Relaxed point defects in Ca11Al14O32 (C2)

Each is one defect in a periodic cell, named by the atoms that it adds and removes. Nearby atoms may have rearranged, and its site needn't be the most stable one. Unless it was free, the lattice is the bulk crystal's, which may come from another functional.

Ga in place of one Ca atom (Al14Ca10GaO32, atomic moments summing to 0.7 μB), loosely relaxed in r2SCAN:
57
Lattice="0.0774 -5.9932 8.4852 0.0774 5.9932 8.4852 -8.4858 -5.9932 -0.0007" pbc="T T T"
Ca -3.055 -1.646 1.17
O -7.141 -5.799 1.896
O -6.164 -3.43 2.885
O -4.545 -1.262 2.933
Al -7.379 -4.638 3.177
Ca -4.19 -3.267 4.228
Al -4.196 -0.148 4.249
O -7.273 -5.343 4.77
Ca -7.409 -7.752 5.185
Ca -1.124 1.204 5.412
O -2.263 -3.493 5.605
O -3.768 -1.22 5.589
Al -6.601 -4.88 6.348
O -5.203 -3.857 6.333
Al -2.353 -1.909 6.398
O -0.914 -0.952 6.384
O -6.405 -6.432 7.154
O -8.051 -4.251 7.152
O -3.603 -7.036 7.261
Ca -5.332 -1.648 7.31
Al -5.218 -7.695 7.394
Ca -3.242 -4.696 7.491
O -6.262 0.531 7.499
O -3.051 -2.38 7.971
O -1.266 3.897 8.123
Ca -8.399 -6.298 8.509
Al 0.07 2.829 8.471
O -7.118 -2.039 8.764
O -5.208 -8.35 9.023
Ca -5.071 1.305 9.436
O -2.052 -5.367 9.451
O -2.04 -0.262 9.545
Al -3.095 -1.632 9.568
O -4.755 -1.089 9.704
O -0.295 1.774 9.797
Al -6.388 -1.465 10.292
O -7.198 -6.723 10.389
Al -5.916 -7.837 10.573
Al -1.754 1.13 10.571
O -3.141 2.176 10.626
O -2.539 -2.731 10.816
Al -2.04 -4.44 10.918
Ca -7.252 -4.712 11.584
O -0.439 -3.983 11.609
O -6.773 -2.458 11.615
Ga -1.09 -2.05 12.038
O -1.152 0.648 12.153
O -2.687 -5.264 12.308
O -5.579 -5.322 13.127
O -1.645 -2.513 13.77
Al -0.963 1.291 13.755
O -7.847 -4.071 13.922
Al -6.22 -4.496 14.525
O -5.569 -2.905 14.743
O -1.227 0.124 15.021
Al -1.936 -1.481 15.128
Ca -8.317 -5.979 16.913

Ga in place of one Ca atom (Al14Ca10GaO32, charge +1), relaxed in HSE06:
57
Lattice="0.0774 -5.9932 8.4852 0.0774 5.9932 8.4852 -8.4858 -5.9932 -0.0007" pbc="T T T"
Ca -3.029 -1.703 1.279
O -7.186 -5.722 1.813
O -6.104 -3.458 2.869
Al -7.353 -4.628 3.186
O -2.679 0.606 3.671
Al -4.163 -0.123 4.22
Ca -4.202 -3.295 4.282
O -7.159 -5.324 4.773
Ca -7.391 -7.676 5.167
Ca -1.146 1.415 5.38
O -3.742 -1.275 5.488
O -2.222 -3.574 5.721
Al -2.318 -1.884 6.336
Al -6.587 -4.852 6.389
O -5.209 -3.796 6.418
O -0.9 -0.907 6.37
O -6.414 -6.394 7.218
O -8.03 -4.211 7.187
Ca -5.36 -1.615 7.202
O -3.586 -6.834 7.265
Al -5.168 -7.608 7.419
Ca -3.198 -4.563 7.6
O -3.112 -2.227 7.868
O -1.593 3.571 8.134
Ca 0.062 -0.318 8.487
Ga -8.274 0.056 8.455
Al -0.087 2.82 8.481
O -7.477 -1.771 8.708
O -5.184 -8.284 9.047
O -1.411 -5.537 9.402
Al -3.187 -1.717 9.533
Ca -5.085 1.382 9.48
O -4.859 -1.113 9.574
O -0.297 1.714 9.828
O -2.02 -0.451 9.884
Al -6.494 -1.4 10.218
O -2.665 -3.094 10.424
O -7.418 -6.913 10.548
Al -5.966 -7.841 10.586
Al -1.736 1.102 10.684
O -3.127 2.135 10.72
Al -1.814 -4.543 10.841
O -4.561 -7.173 11.395
O -6.811 -2.422 11.528
Ca -7.199 -4.665 11.62
O -0.37 -3.949 11.655
Ca -0.953 -1.71 11.753
O -1.073 0.616 12.266
O -5.518 -5.325 13.302
O -7.819 -3.975 13.846
O -1.605 -2.365 13.784
Al -0.875 1.249 13.887
Al -6.284 -4.417 14.587
O -5.548 -2.874 14.827
Al -1.926 -1.474 15.2
O -0.908 0.063 15.246
O -6.571 -5.348 16.086

Ga in place of one Ca atom (Al14Ca10GaO32, atomic moments summing to 0.7 μB), relaxed in HSE06:
57
Lattice="0.0774 -5.9932 8.4852 0.0774 5.9932 8.4852 -8.4858 -5.9932 -0.0007" pbc="T T T"
Ca -3.065 -1.61 1.197
O -7.096 -5.79 1.797
O -6.172 -3.486 2.844
O -4.603 -1.293 2.972
Al -7.432 -4.67 3.113
O -2.808 0.766 3.944
Ca -4.194 -3.316 4.252
Al -4.202 -0.179 4.274
O -7.248 -5.336 4.728
Ca -7.401 -7.72 5.167
Ca -1.115 1.35 5.368
O -2.231 -3.548 5.622
O -3.767 -1.294 5.572
Al -6.595 -4.892 6.326
O -5.209 -3.861 6.338
Al -2.319 -1.933 6.372
O -0.896 -0.959 6.383
O -3.572 -6.994 7.149
O -6.397 -6.45 7.123
O -8.007 -4.272 7.193
Ca -5.287 -1.723 7.26
Al -5.162 -7.675 7.36
O -6.327 0.518 7.484
Ca -3.184 -4.715 7.574
O -3.036 -2.35 7.939
O -1.456 3.669 8.17
Ga -7.973 0.049 8.344
Ca -8.39 -6.323 8.464
Al 0.005 2.821 8.47
O -7.241 -1.905 8.68
O -5.208 -8.292 9.017
Ca -5.02 1.355 9.474
O -2.517 -5.416 9.58
Al -3.118 -1.68 9.56
O -4.775 -1.076 9.59
O -1.938 -0.392 9.735
O -0.244 1.738 9.821
Al -6.385 -1.457 10.229
O -7.373 -6.907 10.53
Al -5.945 -7.871 10.585
Al -1.705 1.114 10.623
O -3.13 2.095 10.679
O -2.705 -2.797 10.779
Al -2.168 -4.444 10.961
O -0.485 -4.088 11.505
O -6.753 -2.448 11.549
Ca -7.201 -4.688 11.586
Ca -0.885 -1.746 11.764
O -1.058 0.612 12.204
O -5.606 -5.384 13.168
O -1.402 -2.425 13.814
Al -0.902 1.258 13.828
O -7.815 -4.019 13.863
Al -6.232 -4.475 14.503
O -5.538 -2.926 14.759
Al -1.849 -1.501 15.174
O -1.024 0.1 15.154

Ga in place of one Ca atom (Al14Ca10GaO32, charge -1), relaxed in HSE06:
57
Lattice="0.0774 -5.9932 8.4852 0.0774 5.9932 8.4852 -8.4858 -5.9932 -0.0007" pbc="T T T"
Ca -3.084 -1.692 1.151
O -6.947 -5.843 1.996
O -4.587 -1.244 2.884
O -6.18 -3.418 2.987
Al -7.352 -4.695 3.199
O -2.712 0.665 3.845
Ca -4.194 -3.274 4.222
Al -4.182 -0.155 4.211
O -7.266 -5.361 4.817
Ca -7.453 -7.739 5.16
Ca -1.098 1.325 5.38
O -2.201 -3.446 5.526
O -3.79 -1.279 5.511
O -5.183 -3.884 6.3
Al -2.35 -1.884 6.343
Al -6.606 -4.864 6.379
O -0.93 -0.908 6.405
O -8.063 -4.248 7.168
O -3.599 -7.098 7.321
O -6.378 -6.367 7.269
Ca -5.304 -1.607 7.327
Al -5.238 -7.69 7.414
O -5.685 0.597 7.359
Ca -3.317 -4.696 7.467
O -3.025 -2.36 7.913
O -1.249 3.909 8.208
Ca -8.404 -6.29 8.486
Ga -0.303 -5.472 8.519
Al -8.378 -3.135 8.489
O -6.939 -2.238 8.786
O -5.308 -8.365 9.034
Ca -5.11 1.249 9.414
O -2.19 -5.434 9.465
Al -3.088 -1.716 9.553
O -4.701 -1.111 9.696
O -1.908 -0.439 9.77
O -0.297 1.734 9.78
Al -6.346 -1.505 10.276
Al -5.974 -7.88 10.603
O -7.397 -6.906 10.561
Al -1.724 1.105 10.603
O -3.126 2.113 10.631
O -2.634 -2.879 10.719
Al -2.031 -4.48 10.937
O -0.405 -4.08 11.547
Ca -7.21 -4.663 11.576
O -6.799 -2.464 11.619
Ca -0.879 -1.744 11.778
O -1.062 0.633 12.181
O -5.516 -5.223 13.008
O -1.49 -2.447 13.839
Al -0.918 1.303 13.791
O -7.775 -4.136 13.931
Al -6.08 -4.451 14.483
O -5.61 -2.782 14.663
O -1.36 0.188 15.049
Al -1.892 -1.492 15.191

Sn in place of one Al atom (Al13Ca11O32Sn, charge +1), loosely relaxed in r2SCAN:
57
Lattice="0.0774 -5.9932 8.4852 0.0774 5.9932 8.4852 -8.4858 -5.9932 -0.0007" pbc="T T T"
Ca -3.114 -1.771 1.101
O -7.166 -5.802 1.877
O -6.137 -3.462 2.908
O -4.559 -1.247 2.916
Al -7.356 -4.67 3.182
O -2.774 0.627 4.071
Ca -4.181 -3.314 4.215
Al -4.272 -0.231 4.321
O -7.293 -5.351 4.781
Ca -7.424 -7.738 5.197
Ca -1.07 1.315 5.503
O -2.266 -3.478 5.586
O -3.834 -1.303 5.623
Al -6.594 -4.894 6.345
O -5.197 -3.883 6.298
Al -2.367 -1.911 6.411
O -0.94 -0.936 6.447
O -6.394 -6.436 7.16
O -8.008 -4.271 7.2
O -3.596 -7.099 7.257
Ca -5.371 -1.684 7.303
Al -5.223 -7.713 7.384
Ca -3.299 -4.736 7.383
O -6.314 0.501 7.471
O -3.057 -2.408 7.985
O -1.24 3.9 8.159
Ca -8.375 -0.043 8.393
Ca -8.367 -6.318 8.501
Al -8.401 -3.173 8.493
O -7.094 -2.068 8.787
O -5.302 -8.31 9.037
O -2.163 -5.532 9.324
Ca -5.157 1.337 9.384
Al -3.159 -1.589 9.534
O -4.78 -0.979 9.627
O -1.903 -0.405 9.727
O -0.283 1.749 9.808
Al -6.37 -1.443 10.288
Al -5.961 -7.858 10.62
O -7.386 -6.883 10.603
Al -1.743 1.129 10.575
O -3.168 2.108 10.567
Sn -2.163 -4.446 10.931
O -2.845 -2.639 10.874
Ca -7.221 -4.624 11.589
O -0.365 -3.931 11.554
O -6.719 -2.424 11.629
Ca -0.859 -1.621 11.838
O -1.12 0.675 12.168
O -5.627 -5.347 13.121
O -1.489 -2.492 13.809
Al -0.96 1.316 13.78
O -7.849 -4.045 13.896
Al -6.244 -4.503 14.521
O -5.582 -2.927 14.752
O -1.241 0.137 15.028
Al -1.905 -1.509 15.133

Sn in place of one Al atom (Al13Ca11O32Sn, charge -1), loosely relaxed in r2SCAN:
57
Lattice="0.0774 -5.9932 8.4852 0.0774 5.9932 8.4852 -8.4858 -5.9932 -0.0007" pbc="T T T"
Ca -3.082 -1.66 1.181
O -7.082 -5.856 1.932
O -6.053 -3.525 2.865
O -4.603 -1.297 2.987
Al -7.314 -4.695 3.219
O -0.343 2.029 3.251
Ca -4.184 -3.32 4.237
Al -4.305 -0.226 4.355
O -7.064 -5.446 4.778
Ca -7.376 -7.736 5.155
Ca -1.147 1.347 5.208
O -2.258 -3.521 5.552
O -3.769 -1.297 5.614
O -0.866 -0.987 6.345
Al -6.573 -4.895 6.367
O -5.202 -3.838 6.35
Al -2.306 -1.938 6.361
O -6.368 -6.431 7.216
O -8.036 -4.272 7.15
O -3.584 -7.082 7.251
Ca -5.36 -1.631 7.294
Al -5.198 -7.717 7.399
Ca -3.272 -4.721 7.458
O -6.378 0.58 7.594
O -2.989 -2.376 7.933
O -1.234 3.925 8.234
Ca -8.38 -6.307 8.447
Al -8.383 -3.169 8.466
Ca -0.019 -5.928 8.635
O -7.078 -2.065 8.768
O -5.229 -8.336 9.042
O -2.204 -5.462 9.424
Ca -5.1 1.306 9.44
Al -3.071 -1.554 9.481
O -1.958 -0.228 9.53
O -4.732 -1.019 9.585
O -0.202 1.762 9.815
Al -6.316 -1.488 10.266
O -7.374 -6.939 10.535
Al -5.948 -7.907 10.607
Sn -3.51 -4.395 10.629
Al -1.679 1.153 10.577
O -3.073 2.177 10.649
O -2.618 -2.584 10.772
Ca -7.115 -4.691 11.552
O -6.641 -2.478 11.613
Ca -0.806 -1.844 11.836
O -1.072 0.596 12.148
O -2.922 -5.164 12.442
O -5.734 -5.514 13.282
Al -0.943 1.27 13.757
O -7.857 -4.023 13.875
O -1.496 -2.463 13.882
Al -6.307 -4.51 14.595
O -5.584 -2.938 14.766
O -1.192 0.162 15.081
Al -1.871 -1.477 15.195

Sn in place of one Al atom (Al13Ca11O32Sn, atomic moments summing to 0.6 μB), loosely relaxed in r2SCAN:
57
Lattice="0.0774 -5.9932 8.4852 0.0774 5.9932 8.4852 -8.4858 -5.9932 -0.0007" pbc="T T T"
Ca -3.095 -1.694 1.157
O -7.122 -5.826 1.897
O -3.234 -3.81 2.182
O -6.247 -3.443 2.909
O -4.602 -1.262 2.938
Al -7.461 -4.686 3.164
O -2.851 0.694 4.131
Ca -4.247 -3.32 4.242
Al -4.296 -0.233 4.334
O -7.274 -5.346 4.777
Ca -7.414 -7.742 5.176
Ca -1.093 1.267 5.434
O -2.292 -3.533 5.567
O -3.84 -1.343 5.61
Al -6.602 -4.908 6.357
O -5.206 -3.895 6.351
Al -2.356 -1.947 6.371
O -0.912 -0.997 6.376
O -6.402 -6.466 7.15
O -8.026 -4.304 7.218
O -3.594 -7.105 7.255
Ca -5.354 -1.686 7.321
Al -5.217 -7.733 7.383
Ca -3.26 -4.738 7.473
O -6.316 0.524 7.515
O -3.009 -2.396 7.968
O -1.248 3.888 8.202
Ca -8.405 -6.321 8.465
Al -8.398 -3.178 8.5
Ca -8.387 -0.034 8.451
O -7.086 -2.076 8.783
O -5.279 -8.334 9.035
O -1.995 -5.546 9.343
O -2.044 -0.102 9.388
Ca -5.122 1.315 9.423
Al -3.084 -1.488 9.476
O -4.757 -1.016 9.607
O -0.247 1.802 9.866
Al -6.338 -1.465 10.281
O -7.39 -6.879 10.543
Al -5.972 -7.864 10.596
Al -1.747 1.177 10.556
Sn -2.492 -4.341 10.875
O -2.486 -2.332 10.851
Ca -7.179 -4.634 11.564
O -0.524 -4.08 11.563
O -6.661 -2.442 11.632
Ca -0.661 -1.727 11.969
O -1.128 0.597 12.125
O -5.701 -5.441 13.179
Al -0.978 1.272 13.738
O -7.873 -4.052 13.865
O -1.433 -2.532 13.886
Al -6.285 -4.52 14.542
O -5.594 -2.947 14.748
O -1.218 0.111 15.015
Al -1.891 -1.524 15.171

Sn in place of one Al atom (Al13Ca11O32Sn, charge +1), relaxed in HSE06:
57
Lattice="0.0774 -5.9932 8.4852 0.0774 5.9932 8.4852 -8.4858 -5.9932 -0.0007" pbc="T T T"
Ca -3.116 -1.769 1.105
O -7.169 -5.8 1.877
O -6.136 -3.463 2.909
O -4.558 -1.243 2.914
Al -7.357 -4.668 3.182
O -2.768 0.633 4.052
Ca -4.181 -3.314 4.215
Al -4.266 -0.224 4.317
O -7.294 -5.35 4.781
Ca -7.425 -7.738 5.194
Ca -1.071 1.314 5.502
O -2.268 -3.48 5.588
O -3.836 -1.3 5.619
Al -6.594 -4.894 6.346
O -5.197 -3.887 6.3
Al -2.369 -1.91 6.411
O -0.948 -0.933 6.451
O -6.396 -6.435 7.163
O -8.011 -4.271 7.198
O -3.598 -7.098 7.263
Ca -5.367 -1.682 7.305
Al -5.227 -7.711 7.386
Ca -3.3 -4.732 7.388
O -6.313 0.505 7.469
O -3.055 -2.409 7.986
O -1.241 3.901 8.161
Ca -8.371 -0.046 8.39
Ca -8.371 -6.323 8.502
Al -8.403 -3.174 8.493
O -7.096 -2.068 8.783
O -5.299 -8.312 9.037
O -2.157 -5.517 9.35
Ca -5.159 1.332 9.387
Al -3.155 -1.599 9.538
O -4.776 -0.984 9.628
O -1.904 -0.41 9.729
O -0.284 1.747 9.805
Al -6.372 -1.441 10.285
Al -5.959 -7.858 10.62
O -7.383 -6.887 10.602
Al -1.743 1.126 10.575
O -3.163 2.109 10.569
Sn -2.153 -4.446 10.935
O -2.833 -2.665 10.865
O -0.368 -3.931 11.547
Ca -7.222 -4.623 11.588
O -6.725 -2.42 11.624
Ca -0.858 -1.621 11.842
O -1.122 0.67 12.168
O -5.618 -5.335 13.118
O -1.493 -2.491 13.814
Al -0.961 1.316 13.777
O -7.85 -4.045 13.889
Al -6.245 -4.501 14.52
O -5.59 -2.923 14.754
O -1.242 0.138 15.028
Al -1.908 -1.509 15.135

Sn in place of one Al atom (Al13Ca11O32Sn, atomic moments summing to 0.6 μB), relaxed in HSE06:
57
Lattice="0.0774 -5.9932 8.4852 0.0774 5.9932 8.4852 -8.4858 -5.9932 -0.0007" pbc="T T T"
Ca -3.097 -1.698 1.159
O -7.118 -5.825 1.897
O -3.232 -3.816 2.181
O -6.241 -3.443 2.909
O -4.6 -1.257 2.937
Al -7.452 -4.687 3.167
O -2.841 0.697 4.121
Ca -4.241 -3.318 4.239
Al -4.288 -0.224 4.328
O -7.273 -5.349 4.779
Ca -7.416 -7.744 5.181
Ca -1.093 1.269 5.434
O -2.293 -3.53 5.567
O -3.845 -1.34 5.605
O -5.208 -3.896 6.345
Al -6.603 -4.908 6.358
Al -2.362 -1.945 6.372
O -0.92 -0.998 6.377
O -6.403 -6.464 7.153
O -8.026 -4.302 7.218
O -3.597 -7.106 7.258
Ca -5.352 -1.684 7.324
Al -5.221 -7.732 7.384
Ca -3.264 -4.738 7.464
O -6.319 0.528 7.513
O -3.013 -2.399 7.968
O -1.249 3.888 8.206
Al -8.399 -3.179 8.502
Ca 0.074 -0.322 8.463
Ca -8.393 -0.034 8.456
O -7.086 -2.076 8.782
O -5.278 -8.337 9.036
O -2.01 -5.541 9.347
O -2.046 -0.106 9.387
Ca -5.127 1.31 9.424
Al -3.08 -1.494 9.479
O -4.752 -1.02 9.612
O -0.247 1.801 9.866
Al -6.339 -1.465 10.28
O -7.389 -6.884 10.54
Al -5.97 -7.863 10.597
Al -1.748 1.171 10.555
O -2.478 -2.355 10.839
Sn -2.46 -4.347 10.882
Ca -7.184 -4.638 11.568
O -0.51 -4.077 11.573
O -6.67 -2.44 11.628
Ca -0.674 -1.727 11.964
O -1.13 0.597 12.126
O -5.69 -5.428 13.174
Al -0.98 1.273 13.736
O -7.875 -4.052 13.863
O -1.436 -2.528 13.892
Al -6.285 -4.518 14.54
O -5.599 -2.944 14.749
O -1.221 0.115 15.014
Al -1.892 -1.522 15.175

Sn in place of one Al atom (Al13Ca11O32Sn, charge -1), relaxed in HSE06:
57
Lattice="0.0774 -5.9932 8.4852 0.0774 5.9932 8.4852 -8.4858 -5.9932 -0.0007" pbc="T T T"
Ca -3.088 -1.667 1.174
O -7.083 -5.854 1.934
O -6.046 -3.527 2.863
O -4.6 -1.293 2.986
Al -7.311 -4.692 3.224
O -0.335 2.034 3.263
Ca -4.181 -3.32 4.231
Al -4.3 -0.219 4.354
O -7.057 -5.452 4.777
Ca -7.376 -7.735 5.157
Ca -1.15 1.358 5.209
O -2.261 -3.522 5.552
O -3.781 -1.298 5.613
O -5.201 -3.844 6.344
O -0.878 -0.988 6.341
Al -6.574 -4.897 6.366
Al -2.315 -1.936 6.36
O -3.589 -7.082 7.246
O -6.37 -6.429 7.221
O -8.032 -4.269 7.151
Ca -5.361 -1.64 7.303
Al -5.203 -7.716 7.399
Ca -3.28 -4.72 7.459
O -6.374 0.583 7.589
O -2.988 -2.377 7.935
O -1.234 3.926 8.236
Ca -8.385 -6.3 8.44
Al -8.382 -3.169 8.466
Ca -0.017 -5.928 8.634
O -7.077 -2.066 8.768
O -5.228 -8.34 9.04
O -2.214 -5.467 9.424
Ca -5.106 1.305 9.442
Al -3.069 -1.56 9.485
O -1.954 -0.236 9.529
O -4.728 -1.016 9.585
O -0.204 1.762 9.815
Al -6.315 -1.486 10.264
O -7.37 -6.945 10.527
Al -5.944 -7.907 10.606
Al -1.679 1.145 10.575
O -3.07 2.171 10.646
Sn -3.476 -4.397 10.651
O -2.615 -2.593 10.772
Ca -7.117 -4.693 11.55
O -6.649 -2.473 11.609
Ca -0.808 -1.849 11.837
O -1.075 0.595 12.148
O -2.913 -5.164 12.446
O -5.729 -5.507 13.28
Al -0.944 1.272 13.754
O -7.859 -4.02 13.872
O -1.497 -2.456 13.886
Al -6.309 -4.507 14.593
O -5.589 -2.934 14.765
O -1.2 0.169 15.082
Al -1.872 -1.474 15.198

Sc in place of one Ca atom (Al14Ca10O32Sc, charge +1), loosely relaxed in r2SCAN:
57
Lattice="0.0774 -5.9932 8.4852 0.0774 5.9932 8.4852 -8.4858 -5.9932 -0.0007" pbc="T T T"
Ca -3.096 -1.638 1.149
O -7.149 -5.819 1.906
O -6.106 -3.514 2.915
Al -7.384 -4.661 3.185
O -2.724 0.725 3.85
Ca -4.192 -3.267 4.239
Al -4.185 -0.132 4.242
O -7.308 -5.337 4.791
Ca -7.431 -7.728 5.173
Ca -1.1 1.356 5.39
O -2.233 -3.471 5.548
O -3.781 -1.241 5.552
O -5.198 -3.853 6.333
Al -6.601 -4.867 6.356
Al -2.348 -1.887 6.358
O -0.93 -0.897 6.413
O -3.588 -7.076 7.244
O -6.403 -6.396 7.21
O -8.057 -4.263 7.167
Ca -5.347 -1.635 7.282
Al -5.227 -7.678 7.409
Ca -3.231 -4.69 7.509
O -6.286 0.543 7.504
O -3.035 -2.342 7.942
O -1.273 3.853 8.094
Ca -8.405 -6.341 8.462
Al 0.072 2.811 8.488
O -7.11 -2.064 8.781
O -5.334 -8.284 9.06
Ca -5.125 1.324 9.436
O -2.058 -5.413 9.481
Al -3.118 -1.687 9.566
O -4.738 -1.053 9.68
O -0.257 1.701 9.809
O -1.871 -0.482 9.851
Al -6.367 -1.463 10.287
Al -1.714 1.104 10.619
O -3.102 2.134 10.605
Al -6.018 -7.906 10.654
O -7.59 -7.124 10.738
O -2.567 -2.791 10.784
Al -2.009 -4.453 10.931
O -4.574 -7.195 11.397
O -0.396 -3.898 11.548
Ca -7.173 -4.655 11.624
O -6.734 -2.458 11.617
Sc -0.959 -1.735 11.705
O -1.1 0.504 12.194
O -5.551 -5.281 13.139
O -1.404 -2.246 13.616
Al -0.948 1.283 13.778
O -7.833 -4.07 13.857
Al -6.223 -4.479 14.537
O -5.611 -2.876 14.765
Al -1.89 -1.452 15.091
O -1.233 0.188 15.092
Ca -8.329 -5.993 16.951

Sc in place of one Ca atom (Al14Ca10O32Sc, charge -1), loosely relaxed in r2SCAN:
57
Lattice="0.0774 -5.9932 8.4852 0.0774 5.9932 8.4852 -8.4858 -5.9932 -0.0007" pbc="T T T"
Ca -3.093 -1.628 1.159
O -7.135 -5.802 1.906
O -6.103 -3.5 2.903
O -4.638 -1.225 2.932
Al -7.386 -4.641 3.18
O -2.726 0.732 3.853
Ca -4.184 -3.273 4.241
Al -4.182 -0.13 4.243
O -7.314 -5.313 4.788
Ca -7.449 -7.711 5.189
Ca -1.128 1.378 5.414
O -3.787 -1.248 5.55
O -2.226 -3.46 5.564
O -5.197 -3.844 6.313
Al -6.602 -4.852 6.356
Al -2.345 -1.869 6.363
O -0.92 -0.89 6.392
O -3.6 -7.055 7.245
O -6.432 -6.413 7.158
O -8.052 -4.24 7.171
Ca -5.344 -1.634 7.291
Al -5.234 -7.668 7.405
O -6.303 0.535 7.49
Ca -3.257 -4.674 7.55
O -3.037 -2.321 7.945
O -1.264 3.89 8.103
Ca 0.077 -5.953 8.473
Ca 0.076 -0.334 8.462
Al 0.069 2.829 8.494
O -7.119 -2.036 8.789
O -5.33 -8.266 9.058
Ca -5.108 1.344 9.397
O -2.029 -5.416 9.492
Al -3.119 -1.678 9.573
O -4.735 -1.033 9.69
O -0.27 1.723 9.815
O -1.856 -0.491 9.88
Al -6.362 -1.452 10.293
Al -1.723 1.113 10.623
O -3.11 2.14 10.63
Al -6.017 -7.881 10.651
O -7.594 -7.115 10.752
O -2.573 -2.783 10.791
Al -2.013 -4.443 10.933
Ca -7.135 -4.628 11.582
O -0.402 -3.89 11.559
O -6.739 -2.421 11.637
Sc -0.948 -1.718 11.712
O -1.098 0.516 12.197
O -5.543 -5.27 13.135
O -1.419 -2.23 13.623
O -7.826 -4.071 13.843
Al -0.946 1.292 13.78
Al -6.219 -4.475 14.535
O -5.616 -2.869 14.759
Al -1.902 -1.442 15.098
O -1.243 0.203 15.097

Sc in place of one Ca atom (Al14Ca10O32Sc, atomic moments summing to 0.2 μB), loosely relaxed in r2SCAN:
57
Lattice="0.0774 -5.9932 8.4852 0.0774 5.9932 8.4852 -8.4858 -5.9932 -0.0007" pbc="T T T"
Ca -3.111 -1.601 1.156
O -7.145 -5.812 1.906
O -6.109 -3.508 2.908
O -4.636 -1.248 2.944
Al -7.389 -4.653 3.182
O -2.717 0.713 3.857
Ca -4.182 -3.272 4.234
Al -4.182 -0.142 4.242
O -7.315 -5.329 4.787
Ca -7.445 -7.727 5.192
Ca -1.098 1.365 5.392
O -2.229 -3.466 5.557
O -3.778 -1.24 5.566
O -5.205 -3.85 6.286
Al -6.604 -4.866 6.354
Al -2.342 -1.884 6.367
O -0.927 -0.89 6.426
O -6.43 -6.43 7.141
O -3.595 -7.091 7.24
O -8.056 -4.255 7.172
Ca -5.346 -1.67 7.303
Al -5.238 -7.679 7.406
O -6.288 0.527 7.501
Ca -3.294 -4.689 7.576
O -3.027 -2.331 7.949
O -1.278 3.855 8.096
Ca -8.36 -6.321 8.494
Al 0.075 2.818 8.494
O -7.132 -2.032 8.787
O -5.344 -8.284 9.057
Ca -5.139 1.333 9.43
O -2.001 -5.421 9.489
Al -3.129 -1.693 9.578
O -4.739 -1.03 9.688
O -0.284 1.715 9.813
O -1.871 -0.49 9.859
Al -6.366 -1.462 10.294
Al -1.724 1.099 10.627
O -3.115 2.125 10.597
Al -6.016 -7.89 10.654
O -7.6 -7.129 10.749
O -2.564 -2.785 10.802
Al -2.019 -4.453 10.934
Ca -7.104 -4.639 11.557
O -0.405 -3.895 11.554
O -6.757 -2.419 11.642
Sc -0.961 -1.735 11.711
O -1.115 0.5 12.202
O -5.545 -5.295 13.149
O -1.399 -2.259 13.628
Al -0.95 1.285 13.78
O -7.831 -4.08 13.851
Al -6.229 -4.494 14.535
O -5.61 -2.897 14.776
Al -1.893 -1.444 15.095
O -1.248 0.198 15.101
Ca -8.33 -5.987 16.953

Sc in place of one Ca atom (Al14Ca10O32Sc, charge +1), relaxed in HSE06:
57
Lattice="0.0774 -5.9932 8.4852 0.0774 5.9932 8.4852 -8.4858 -5.9932 -0.0007" pbc="T T T"
Ca -3.096 -1.641 1.148
O -7.145 -5.816 1.905
O -6.095 -3.517 2.914
Al -7.377 -4.659 3.184
O -2.722 0.728 3.852
Ca -4.184 -3.274 4.241
Al -4.183 -0.129 4.243
O -7.301 -5.336 4.788
Ca -7.431 -7.729 5.175
Ca -1.09 1.349 5.383
O -2.233 -3.473 5.551
O -3.786 -1.244 5.553
O -5.201 -3.854 6.332
Al -6.604 -4.865 6.357
Al -2.352 -1.889 6.36
O -0.936 -0.902 6.416
O -3.594 -7.078 7.241
O -6.406 -6.391 7.213
O -8.062 -4.26 7.165
Ca -5.348 -1.638 7.287
Al -5.234 -7.676 7.407
Ca -3.236 -4.69 7.507
O -6.287 0.543 7.5
O -3.039 -2.347 7.945
O -1.276 3.853 8.09
Ca 0.07 -0.342 8.457
Al 0.069 2.811 8.488
O -7.115 -2.061 8.779
O -5.329 -8.282 9.059
Ca -5.123 1.322 9.433
O -2.06 -5.411 9.487
Al -3.117 -1.687 9.567
O -4.738 -1.057 9.681
O -1.87 -0.485 9.849
O -0.26 1.702 9.809
Al -6.37 -1.464 10.286
Al -1.713 1.097 10.621
O -3.097 2.129 10.606
Al -6.011 -7.908 10.655
O -7.581 -7.128 10.734
O -2.556 -2.786 10.786
Al -2.004 -4.451 10.935
O -4.568 -7.196 11.399
O -0.389 -3.894 11.55
Ca -7.175 -4.648 11.629
O -6.74 -2.453 11.616
Sc -0.95 -1.736 11.702
O -1.104 0.496 12.197
O -5.546 -5.274 13.138
O -1.413 -2.242 13.614
Al -0.95 1.281 13.775
O -7.836 -4.072 13.854
Al -6.225 -4.478 14.536
O -5.621 -2.874 14.766
Al -1.893 -1.446 15.09
O -1.235 0.193 15.096
Ca -8.326 -5.993 16.952
